Relaxed structures: Cmcm TiSi2(010) on Pm-3m KZnF3(100)

5 cells of TiSi2(010) on 4 of KZnF3(100), with [10-2] along [010]; the film is strained by +2.4% and +1.3% in the plane and −0.8% along its normal. The learned potential PET-MAD placed the film on the substrate, for up to three pairs of terminations. DFT then relaxed up to 6 Å on each side of the interface, with the rest of the substrate held and the rest of the film rigid, and the same atoms of each slab alone.

The interface (60 F, 20 K, 40 Si, 20 Ti and 20 Zn atoms), relaxed in r2SCAN+rVV10:
160
Lattice="8.0688 0 0 0 8.0688 0 0 0 44.8" pbc="T T F"
F 2.012 2.016 6.622
F 6.047 2.016 6.622
F 2.012 6.05 6.622
F 6.047 6.05 6.622
K 4.032 4.032 6.791
K 8.066 4.032 6.791
K 4.032 8.067 6.791
K 8.066 8.067 6.791
Zn 2.014 2.017 8.615
Zn 6.048 2.017 8.615
Zn 2.014 6.051 8.615
Zn 6.048 6.051 8.615
F 2.014 0 8.659
F 6.048 0 8.659
F 4.032 2.014 8.658
F 8.066 2.014 8.658
F 2.014 4.034 8.659
F 6.048 4.034 8.659
F 4.032 6.049 8.658
F 8.066 6.049 8.658
F 2.016 2.016 10.645
F 6.051 2.016 10.645
F 2.016 6.05 10.645
F 6.051 6.05 10.645
K 4.033 4.03 10.681
K 8.067 4.03 10.681
K 4.033 8.065 10.681
K 8.067 8.065 10.681
F 2.017 0 12.661
F 6.052 0 12.661
F 0 2.017 12.661
Zn 2.017 2.017 12.661
F 4.034 2.017 12.661
Zn 6.052 2.017 12.661
F 2.017 4.034 12.661
F 6.052 4.034 12.661
F 0 6.052 12.661
Zn 2.017 6.052 12.661
F 4.034 6.052 12.661
Zn 6.052 6.052 12.661
K 0 0 14.678
K 4.034 0 14.678
F 2.017 2.017 14.678
F 6.052 2.017 14.678
K 0 4.034 14.678
K 4.034 4.034 14.678
F 2.017 6.052 14.678
F 6.052 6.052 14.678
F 2.017 0 16.695
F 6.052 0 16.695
F 0 2.017 16.695
Zn 2.017 2.017 16.695
F 4.034 2.017 16.695
Zn 6.052 2.017 16.695
F 2.017 4.034 16.695
F 6.052 4.034 16.695
F 0 6.052 16.695
Zn 2.017 6.052 16.695
F 4.034 6.052 16.695
Zn 6.052 6.052 16.695
K 0 0 18.712
K 4.034 0 18.712
F 2.017 2.017 18.712
F 6.052 2.017 18.712
K 0 4.034 18.712
K 4.034 4.034 18.712
F 2.017 6.052 18.712
F 6.052 6.052 18.712
F 4.068 2.03 20.61
F 2.016 8.066 20.612
Zn 2.046 2.025 20.699
Zn 6.05 1.975 20.721
F 8.062 2.029 20.695
F 6.06 4.027 20.683
F 2.021 4.085 20.733
F 8.044 6.082 20.714
F 6.039 8.036 20.734
F 4.011 6.048 20.827
Zn 2.003 6.094 20.781
Zn 6.021 6.051 20.753
K 8.033 4.086 22.442
K 0.013 0.124 22.611
F 2.211 1.882 22.637
K 4.201 3.89 22.561
F 5.943 1.85 22.76
F 6 5.942 22.847
K 3.99 0 22.884
F 1.794 6.468 22.872
F 2.159 4.229 23.833
F 0.047 2.236 24.094
Zn 2.015 2.479 24.615
Zn 6.351 1.837 24.793
F 4.038 1.99 24.777
F 5.507 3.864 24.84
F 7.857 4.978 24.825
Zn 1.73 5.892 24.808
F 6.658 7.721 24.802
Zn 5.942 5.801 24.883
F 3.901 6.288 24.879
F 1.809 0.478 25.027
Ti 4.925 2.916 26.709
Ti 0.163 4.592 26.829
Ti 1.714 1.222 26.911
Ti 3.379 6.167 26.885
Ti 6.62 7.816 26.903
Si 2.517 3.689 27.037
Si 7.388 2.171 27.226
Si 0.952 6.924 27.293
Si 4.195 0.5 27.382
Si 5.81 5.383 27.407
Si 0.982 2.968 28.814
Si 4.143 4.491 28.806
Si 5.825 1.366 28.869
Si 7.426 6.207 28.927
Si 2.551 7.773 28.928
Ti 0.152 0.56 29.537
Ti 3.381 2.137 29.503
Ti 6.622 3.77 29.499
Ti 1.772 5.363 29.499
Ti 4.983 6.952 29.497
Si 4.181 0.532 31.478
Si 1.767 1.339 31.474
Si 7.42 2.15 31.487
Si 4.998 2.953 31.463
Si 2.581 3.752 31.485
Si 0.161 4.566 31.471
Si 5.808 5.367 31.485
Si 3.383 6.167 31.465
Si 0.961 6.992 31.485
Si 6.609 7.793 31.474
Ti 5.805 1.339 33.45
Ti 0.964 2.953 33.45
Ti 4.191 4.566 33.45
Ti 7.419 6.18 33.45
Ti 2.577 7.794 33.45
Si 0.157 0.532 34.042
Si 3.385 2.145 34.042
Si 6.612 3.759 34.042
Si 1.771 5.373 34.042
Si 4.998 6.987 34.042
Si 1.77 1.336 35.66
Si 4.997 2.949 35.66
Si 0.156 4.563 35.66
Si 3.383 6.177 35.66
Si 6.611 7.791 35.66
Ti 4.191 0.528 36.124
Ti 7.418 2.142 36.124
Ti 2.577 3.755 36.124
Ti 5.805 5.369 36.124
Ti 0.963 6.983 36.124
Si 0.15 0.533 38.141
Si 5.803 1.336 38.124
Si 3.378 2.147 38.141
Si 0.962 2.949 38.124
Si 6.605 3.76 38.141
Si 4.189 4.563 38.124
Si 1.764 5.374 38.141
Si 7.417 6.177 38.124
Si 4.991 6.988 38.141
Si 2.576 7.791 38.124

The strained slab of Cmcm TiSi2(010) alone (40 Si and 20 Ti atoms), relaxed in r2SCAN+rVV10:
60
Lattice="8.0688 0 0 0 8.0688 0 0 0 25.6" pbc="T T F"
Ti 1.706 1.352 7.207
Ti 4.933 2.966 7.207
Ti 0.092 4.58 7.207
Ti 3.32 6.193 7.207
Ti 6.547 7.807 7.207
Si 4.127 0.545 7.331
Si 7.354 2.159 7.331
Si 2.513 3.773 7.331
Si 5.74 5.387 7.331
Si 0.899 7 7.331
Si 5.741 1.352 9.077
Si 0.9 2.966 9.077
Si 4.127 4.579 9.077
Si 7.355 6.193 9.077
Si 2.513 7.807 9.077
Ti 0.093 0.545 9.73
Ti 3.321 2.159 9.73
Ti 6.548 3.773 9.73
Ti 1.707 5.387 9.73
Ti 4.934 7 9.73
Si 4.127 0.545 11.698
Si 1.706 1.352 11.687
Si 7.354 2.159 11.698
Si 4.934 2.966 11.687
Si 2.513 3.773 11.698
Si 0.092 4.58 11.687
Si 5.741 5.386 11.698
Si 3.32 6.194 11.687
Si 0.899 7 11.698
Si 6.547 7.808 11.687
Ti 5.74 1.353 13.665
Ti 0.898 2.966 13.665
Ti 4.126 4.58 13.665
Ti 7.353 6.194 13.665
Ti 2.512 7.808 13.665
Si 0.092 0.545 14.258
Si 3.319 2.159 14.258
Si 6.547 3.773 14.258
Si 1.705 5.387 14.258
Si 4.933 7 14.258
Si 1.704 1.349 15.875
Si 4.932 2.963 15.875
Si 0.09 4.577 15.875
Si 3.318 6.191 15.875
Si 6.545 7.804 15.875
Ti 4.125 0.541 16.339
Ti 7.353 2.155 16.339
Ti 2.512 3.769 16.339
Ti 5.739 5.383 16.339
Ti 0.898 6.997 16.339
Si 5.738 1.349 18.339
Si 0.897 2.963 18.339
Si 4.124 4.577 18.339
Si 7.352 6.191 18.339
Si 2.51 7.804 18.339
Si 0.085 0.547 18.357
Si 3.312 2.16 18.357
Si 6.54 3.774 18.357
Si 1.698 5.388 18.357
Si 4.926 7.002 18.357

The interface (60 F, 20 K, 40 Si, 20 Ti and 20 Zn atoms), relaxed in r2SCAN+rVV10:
160
Lattice="8.0688 0 0 0 8.0688 0 0 0 44.8" pbc="T T F"
F 2.012 2.016 6.518
F 6.047 2.016 6.518
F 2.012 6.05 6.518
F 6.047 6.05 6.518
K 4.032 4.032 6.686
K 8.066 4.032 6.686
K 4.032 8.067 6.686
K 8.066 8.067 6.686
Zn 2.014 2.017 8.511
Zn 6.048 2.017 8.511
Zn 2.014 6.051 8.511
Zn 6.048 6.051 8.511
F 2.014 0 8.554
F 6.048 0 8.554
F 4.032 2.014 8.554
F 8.066 2.014 8.554
F 2.014 4.034 8.554
F 6.048 4.034 8.554
F 4.032 6.049 8.554
F 8.066 6.049 8.554
F 2.016 2.016 10.54
F 6.051 2.016 10.54
F 2.016 6.05 10.54
F 6.051 6.05 10.54
K 4.033 4.03 10.576
K 8.067 4.03 10.576
K 4.033 8.065 10.576
K 8.067 8.065 10.576
F 2.017 0 12.556
F 6.052 0 12.556
F 0 2.017 12.556
Zn 2.017 2.017 12.556
F 4.034 2.017 12.556
Zn 6.052 2.017 12.556
F 2.017 4.034 12.556
F 6.052 4.034 12.556
F 0 6.052 12.556
Zn 2.017 6.052 12.556
F 4.034 6.052 12.556
Zn 6.052 6.052 12.556
K 0 0 14.573
K 4.034 0 14.573
F 2.017 2.017 14.573
F 6.052 2.017 14.573
K 0 4.034 14.573
K 4.034 4.034 14.573
F 2.017 6.052 14.573
F 6.052 6.052 14.573
F 2.017 0 16.59
F 6.052 0 16.59
F 0 2.017 16.59
Zn 2.017 2.017 16.59
F 4.034 2.017 16.59
Zn 6.052 2.017 16.59
F 2.017 4.034 16.59
F 6.052 4.034 16.59
F 0 6.052 16.59
Zn 2.017 6.052 16.59
F 4.034 6.052 16.59
Zn 6.052 6.052 16.59
K 0 0 18.608
K 4.034 0 18.608
F 2.017 2.017 18.608
F 6.052 2.017 18.608
K 0 4.034 18.608
K 4.034 4.034 18.608
F 2.017 6.052 18.608
F 6.052 6.052 18.608
F 2.014 0.008 20.51
F 8.061 6.036 20.518
F 6.062 0.015 20.616
Zn 2.015 2.008 20.627
F 4.052 1.986 20.584
Zn 6.052 2.012 20.62
F 8.052 2.046 20.624
F 2.019 4.034 20.635
F 6.017 4.018 20.604
F 4.035 6.038 20.639
Zn 6.052 6.055 20.629
Zn 2.005 6.068 20.66
K 4.016 3.883 22.445
K 7.976 4.099 22.441
K 0.015 0.063 22.499
K 4.07 8.028 22.491
F 2.072 1.859 22.625
F 6.238 6.081 22.632
F 6.044 2.029 22.745
F 1.839 6.303 22.654
F 1.835 4.053 23.941
F 4.066 5.835 23.945
F 2.775 0.331 24.646
F 7.857 6.754 24.641
F 0.104 1.514 24.73
Zn 6.114 2.049 24.743
Zn 1.986 2.292 24.706
Zn 2.224 5.842 24.72
Zn 5.844 5.981 24.698
F 6.715 4.111 24.77
F 5.53 8.064 24.831
F 4.075 2.703 24.875
Si 2.885 0.227 26.388
Si 7.959 6.848 26.379
Si 1.331 3.69 26.874
Si 4.499 5.275 26.87
Ti 3.745 2.792 27.119
Ti 6.94 4.439 27.149
Ti 5.386 7.672 27.114
Ti 0.498 1.244 27.155
Si 6.156 2.008 27.173
Ti 2.122 6.037 27.3
Si 6.974 0.385 29.137
Si 4.533 1.193 29.139
Si 2.124 2.017 29.107
Si 5.336 3.642 29.149
Si 6.157 6.054 29.111
Si 1.31 7.686 29.143
Si 7.779 2.83 29.169
Si 2.945 4.423 29.185
Si 0.479 5.245 29.156
Si 3.749 6.878 29.157
Ti 6.152 2.015 31.13
Ti 4.557 5.259 31.148
Ti 2.93 0.411 31.16
Ti 1.319 3.632 31.151
Ti 7.771 6.865 31.158
Si 0.511 1.217 31.707
Si 3.738 2.831 31.707
Si 6.966 4.444 31.707
Si 2.124 6.058 31.707
Si 5.352 7.672 31.707
Si 6.967 0.407 33.275
Si 2.126 2.021 33.275
Si 5.353 3.635 33.275
Si 0.512 5.248 33.275
Si 3.739 6.862 33.275
Ti 4.547 1.213 33.831
Ti 7.775 2.826 33.831
Ti 2.933 4.44 33.831
Ti 6.161 6.054 33.831
Ti 1.32 7.668 33.831
Si 2.934 0.412 35.826
Si 0.514 1.218 35.841
Si 6.162 2.026 35.826
Si 3.742 2.832 35.841
Si 1.321 3.639 35.826
Si 6.969 4.446 35.841
Si 4.548 5.253 35.826
Si 2.128 6.059 35.841
Si 7.776 6.867 35.826
Si 5.356 7.673 35.841
Ti 6.967 0.407 37.794
Ti 2.125 2.021 37.794
Ti 5.353 3.634 37.794
Ti 0.512 5.248 37.794
Ti 3.739 6.862 37.794
Si 4.546 1.211 38.328
Si 7.773 2.825 38.328
Si 2.932 4.439 38.328
Si 6.16 6.053 38.328
Si 1.318 7.666 38.328

The strained slab of Cmcm TiSi2(010) alone (40 Si and 20 Ti atoms), relaxed in r2SCAN+rVV10:
60
Lattice="8.0688 0 0 0 8.0688 0 0 0 25.6" pbc="T T F"
Si 2.91 0.416 7.067
Si 6.138 2.03 7.067
Si 1.297 3.644 7.067
Si 4.524 5.258 7.067
Si 7.752 6.871 7.067
Ti 0.49 1.223 7.509
Ti 3.717 2.837 7.509
Ti 6.945 4.451 7.509
Ti 2.103 6.064 7.509
Ti 5.331 7.678 7.509
Si 6.945 0.417 9.463
Si 4.524 1.223 9.469
Si 2.103 2.03 9.463
Si 7.752 2.837 9.468
Si 5.331 3.644 9.463
Si 2.91 4.451 9.468
Si 0.49 5.258 9.463
Si 6.138 6.065 9.469
Si 3.717 6.872 9.463
Si 1.296 7.678 9.469
Ti 2.91 0.416 11.451
Ti 6.138 2.03 11.451
Ti 1.296 3.644 11.451
Ti 4.524 5.258 11.451
Ti 7.752 6.872 11.451
Si 0.489 1.224 12.02
Si 3.717 2.838 12.02
Si 6.944 4.452 12.02
Si 2.103 6.065 12.02
Si 5.33 7.679 12.02
Si 6.945 0.414 13.588
Si 2.104 2.028 13.588
Si 5.332 3.642 13.588
Si 0.49 5.255 13.588
Si 3.718 6.869 13.588
Ti 4.526 1.22 14.143
Ti 7.753 2.834 14.143
Ti 2.912 4.447 14.143
Ti 6.139 6.061 14.143
Ti 1.298 7.675 14.143
Si 2.913 0.419 16.139
Si 6.141 2.033 16.139
Si 1.299 3.646 16.139
Si 4.527 5.26 16.139
Si 7.754 6.874 16.139
Si 0.493 1.225 16.154
Si 3.72 2.839 16.154
Si 6.948 4.453 16.154
Si 2.107 6.066 16.154
Si 5.334 7.68 16.154
Ti 6.945 0.414 18.107
Ti 2.104 2.028 18.107
Ti 5.331 3.641 18.107
Ti 0.49 5.255 18.107
Ti 3.718 6.869 18.107
Si 4.524 1.218 18.64
Si 7.752 2.832 18.64
Si 2.911 4.446 18.64
Si 6.138 6.06 18.64
Si 1.297 7.673 18.64

The interface (60 F, 20 K, 40 Si, 20 Ti and 20 Zn atoms), relaxed in r2SCAN+rVV10:
160
Lattice="8.0688 0 0 0 8.0688 0 0 0 46.08" pbc="T T F"
F 4.028 2.02 6.835
F 8.062 2.02 6.835
F 2.008 4.033 6.833
F 6.042 4.033 6.833
F 4.028 6.055 6.835
F 8.062 6.055 6.835
F 2.008 8.067 6.833
F 6.042 8.067 6.833
Zn 2.01 2.018 6.901
Zn 6.044 2.018 6.901
Zn 2.01 6.052 6.901
Zn 6.044 6.052 6.901
K 4.029 -0.001 8.82
K 8.064 -0.001 8.82
K 4.029 4.034 8.82
K 8.064 4.034 8.82
F 2.013 2.017 8.888
F 6.048 2.017 8.888
F 2.013 6.051 8.888
F 6.048 6.051 8.888
F 2.013 0.002 10.899
F 6.047 0.002 10.899
Zn 2.013 2.019 10.902
F 4.03 2.017 10.898
Zn 6.048 2.019 10.902
F 8.065 2.017 10.898
F 2.013 4.036 10.899
F 6.047 4.036 10.899
Zn 2.013 6.053 10.902
F 4.03 6.051 10.898
Zn 6.048 6.053 10.902
F 8.065 6.051 10.898
K 0 0 12.913
K 4.034 0 12.913
F 2.017 2.017 12.913
F 6.052 2.017 12.913
K 0 4.034 12.913
K 4.034 4.034 12.913
F 2.017 6.052 12.913
F 6.052 6.052 12.913
F 2.017 0 14.93
F 6.052 0 14.93
F 0 2.017 14.93
Zn 2.017 2.017 14.93
F 4.034 2.017 14.93
Zn 6.052 2.017 14.93
F 2.017 4.034 14.93
F 6.052 4.034 14.93
F 0 6.052 14.93
Zn 2.017 6.052 14.93
F 4.034 6.052 14.93
Zn 6.052 6.052 14.93
K 0 0 16.947
K 4.034 0 16.947
F 2.017 2.017 16.947
F 6.052 2.017 16.947
K 0 4.034 16.947
K 4.034 4.034 16.947
F 2.017 6.052 16.947
F 6.052 6.052 16.947
F 2.017 0 18.965
F 6.052 0 18.965
F 0 2.017 18.965
Zn 2.017 2.017 18.965
F 4.034 2.017 18.965
Zn 6.052 2.017 18.965
F 2.017 4.034 18.965
F 6.052 4.034 18.965
F 0 6.052 18.965
Zn 2.017 6.052 18.965
F 4.034 6.052 18.965
Zn 6.052 6.052 18.965
F 2.05 2.014 20.982
F 6.04 1.968 20.979
K 0.019 4.027 20.972
K 4.025 4.027 20.969
F 2.023 6.054 20.984
F 6.035 6.074 20.991
K 0.032 8.06 20.959
K 4.015 8.062 20.965
F 2.026 4.038 22.861
F 2.045 8.061 22.879
Zn 2.035 2.018 22.993
Zn 6.083 1.98 22.978
F 8.027 1.98 22.955
Zn 2.007 6.045 23
Zn 6.044 6.018 22.997
F 7.991 6.054 23.014
F 4.135 1.986 23.066
F 6.063 3.999 23.124
F 4.098 6.039 23.073
F 6.046 8.039 23.326
F 2.058 2.045 24.901
F 1.964 6.07 24.924
K 0.205 0.019 24.988
K 3.845 4.015 25.007
K 0.133 4.074 25.044
K 3.82 8.005 25.061
F 7.059 1.997 25.946
F 5.897 5.238 25.862
Ti 5.775 5.171 27.831
Ti 7.323 1.876 27.874
Ti 2.497 3.469 28.224
Ti 0.96 6.688 28.171
Ti 4.116 0.29 28.269
Si 1.688 1.058 28.26
Si 3.362 5.892 28.303
Si 6.58 7.533 28.302
Si 4.921 2.726 28.414
Si 0.097 4.297 28.429
Si 0.107 0.28 29.994
Si 6.546 3.504 30.006
Si 4.971 6.697 30.013
Si 3.293 1.887 30.073
Si 1.747 5.109 30.059
Ti 5.766 1.077 30.655
Ti 0.876 2.698 30.674
Ti 4.162 4.307 30.672
Ti 7.365 5.911 30.651
Ti 2.531 7.522 30.665
Si 4.144 0.256 32.627
Si 1.713 1.081 32.631
Si 7.359 1.884 32.619
Si 4.942 2.688 32.634
Si 2.523 3.494 32.637
Si 0.107 4.301 32.639
Si 5.762 5.104 32.621
Si 3.343 5.908 32.637
Si 0.914 6.732 32.623
Si 6.563 7.527 32.63
Ti 0.106 0.267 34.609
Ti 3.333 1.881 34.609
Ti 6.561 3.494 34.609
Ti 1.72 5.108 34.609
Ti 4.947 6.722 34.609
Si 5.754 1.073 35.202
Si 0.913 2.687 35.202
Si 4.14 4.301 35.202
Si 7.368 5.915 35.202
Si 2.527 7.528 35.202
Si 4.139 0.264 36.82
Si 7.367 1.877 36.82
Si 2.525 3.491 36.82
Si 5.753 5.105 36.82
Si 0.912 6.719 36.82
Ti 1.719 1.069 37.283
Ti 4.947 2.683 37.283
Ti 0.105 4.297 37.283
Ti 3.333 5.911 37.283
Ti 6.56 7.524 37.283
Si 0.104 0.264 39.284
Si 5.747 1.075 39.301
Si 3.332 1.877 39.284
Si 0.906 2.688 39.301
Si 6.559 3.491 39.284
Si 4.133 4.302 39.301
Si 1.718 5.105 39.284
Si 7.361 5.916 39.301
Si 4.945 6.719 39.284
Si 2.52 7.53 39.301
